Relaxed structures from a DFT study of CHF3 adsorbed on Si(100)-(2×1), with one OH and one H on each dimer, and every OH on the same side of the row

They can include metastable forms and reference structures, such as a clean host or a free molecule. Learned potentials proposed many of the starting structures, and made any amorphous part.

A slab (CF3H25O4Si56), relaxed in r2SCAN+rVV10 with the first 32 atoms held:
89
Lattice="10.8715 0 0 0 10.8715 0 0 0 28" pbc="T T F"
H 0.806 0.806 5.006
H 6.239 0.804 5
H 1.912 1.912 5.006
H 7.35 1.914 5
H 3.524 3.524 5.006
H 8.957 3.522 5
H 4.63 4.63 5.006
H 10.068 4.632 5
H 0.804 6.239 5
H 6.242 6.242 5.006
H 7.348 7.348 5.006
H 1.914 7.35 5
H 3.522 8.957 5
H 8.959 8.959 5.006
H 4.632 10.068 5
H 10.066 10.066 5.006
Si 0 0 5.928
Si 5.436 0 5.928
Si 2.718 2.718 5.928
Si 8.154 2.718 5.928
Si 0 5.436 5.928
Si 5.436 5.436 5.928
Si 2.718 8.154 5.928
Si 8.154 8.154 5.928
Si 4.077 1.359 7.287
Si 9.513 1.359 7.287
Si 1.359 4.077 7.287
Si 6.795 4.077 7.287
Si 4.077 6.795 7.287
Si 9.513 6.795 7.287
Si 1.359 9.513 7.287
Si 6.795 9.513 7.287
Si 8.13 0.022 8.644
Si 5.454 2.695 8.644
Si 10.85 2.742 8.644
Si 8.178 5.416 8.643
Si 2.695 5.458 8.644
Si 0.021 8.129 8.643
Si 5.414 8.178 8.644
Si 2.741 10.853 8.643
Si 1.361 1.362 9.922
Si 4.069 4.073 9.924
Si 6.798 6.798 9.921
Si 9.508 9.507 9.921
Si 6.792 1.358 10.079
Si 9.515 4.081 10.079
Si 1.358 6.794 10.081
Si 4.079 9.518 10.079
Si 5.452 5.419 11.229
Si 0.015 10.853 11.228
Si 2.718 2.712 11.257
Si 8.156 8.149 11.252
Si 5.439 -0.001 11.486
Si 8.157 2.716 11.468
Si 0.006 5.433 11.485
Si 2.723 8.154 11.47
Si 9.589 1.275 12.689
Si 4.011 1.427 12.739
Si 6.733 4.139 12.727
Si 4.157 6.715 12.693
Si 9.449 6.862 12.735
Si 6.863 9.439 12.743
Si 1.299 9.578 12.728
Si 1.423 4 12.75
Si 2.216 0.501 13.948
Si 4.938 3.225 13.945
Si 3.229 4.943 13.937
Si 7.653 5.934 13.94
Si 5.924 7.632 13.945
Si 10.371 8.665 13.938
Si 8.658 10.38 13.946
Si 0.476 2.19 13.951
H 2.576 0.129 15.349
H 5.304 2.866 15.348
H 8.012 5.561 15.342
H 10.741 8.309 15.343
O 10.726 2.501 15.462
O 2.726 5.391 15.46
O 5.348 7.97 15.47
O 8.172 10.809 15.476
H 8.72 0.596 15.916
H 0.271 5.788 15.908
H 3.286 6.021 15.926
H 5.902 8.522 16.03
H 0.393 2.982 16.1
C 0.206 5.769 16.995
F 9.842 6.059 17.416
F 0.521 4.541 17.463
F 1.052 6.644 17.543
